Relaxed point defects in YAsO3 (Pnma)

Each is one defect in a periodic cell, named by the atoms that it adds and removes. Nearby atoms may have rearranged, and its site needn't be the most stable one. Unless it was free, the lattice is the bulk crystal's, which may come from another functional.

One O vacancy (As16O47Y16), relaxed in HSE06:
79
Lattice="0 0 -10.4991 6.4033 8.2102 15.7486 6.4033 -8.2102 -15.7486" pbc="T T T"
As 7.225 -6.46 -21.258
O 6.65 -6.209 -19.534
Y 6.387 -8.169 -18.418
O 4.352 -4.775 -17.734
O 7.547 -4.785 -16.477
As 6.516 -6.136 -15.933
Y 3.225 -4.089 -15.776
Y 9.572 -4.09 -15.713
O 5.274 -3.457 -15.034
O 6.732 -6.161 -14.169
O 8.402 -3.452 -13.758
As 9.427 -2.079 -13.261
As 3.052 -2.048 -13.262
Y 6.365 -4.236 -12.967
O 4.26 -4.819 -12.387
O 6.014 -2.061 -12.129
O 9.249 -2.051 -11.495
O 2.803 -2.036 -11.502
O 7.629 -4.719 -11.126
Y 3.19 -4.079 -10.461
Y 3.168 -0.003 -10.472
As 6.272 -2.024 -10.376
O 5.231 -3.379 -9.851
O 5.263 -0.646 -9.833
O 11.647 -0.649 -9.849
O 8.442 -0.698 -8.571
O 8.501 -3.428 -8.546
O 1.925 -0.586 -8.429
Y 6.416 -4.178 -8.03
As 9.485 -2.037 -7.993
As 3 -1.942 -7.977
Y 6.402 -0.035 -7.855
Y 12.593 0.061 -7.919
O 4.326 0.66 -7.181
O 10.582 0.693 -7.187
O 6.017 -2.113 -6.909
O 2.851 -1.979 -6.204
O 9.239 -2.042 -6.23
O 7.605 0.691 -5.934
As 6.564 2.034 -5.375
As 6.353 -2.174 -5.153
Y 9.635 -0.005 -5.201
Y 3.408 0.004 -5.14
O 5.398 -0.722 -4.566
O 11.767 -0.665 -4.647
O 9.948 2.069 -4.261
O 3.786 2.089 -4.205
O 6.804 2.048 -3.612
O 2.041 -0.672 -3.34
O 8.414 -0.701 -3.28
Y 6.387 -0.008 -2.597
Y 6.391 4.101 -2.619
As 3.332 2.081 -2.494
As 9.714 2.074 -2.502
O 10.713 0.674 -1.995
O 4.294 0.677 -1.917
O 4.332 3.432 -1.878
O 1.143 0.696 -0.711
O 7.527 0.693 -0.666
O 7.532 3.431 -0.652
As 6.501 2.061 -0.115
Y 9.574 0.013 -0.029
O 5.261 4.79 0.683
O 3.521 2.039 1.028
O 9.971 2.067 0.975
O 6.74 2.042 1.647
O 8.449 4.789 1.948
Y 6.384 4.096 2.633
As 9.602 2.085 2.728
As 3.279 2.012 2.788
O 4.303 3.387 3.312
O 6.007 6.166 3.595
O 7.544 3.437 4.588
Y 3.268 4.122 5.267
As 6.313 6.206 5.345
O 5.323 4.833 5.933
O 8.431 4.853 7.251
O 6.017 6.169 8.842
As 6.317 6.116 10.595
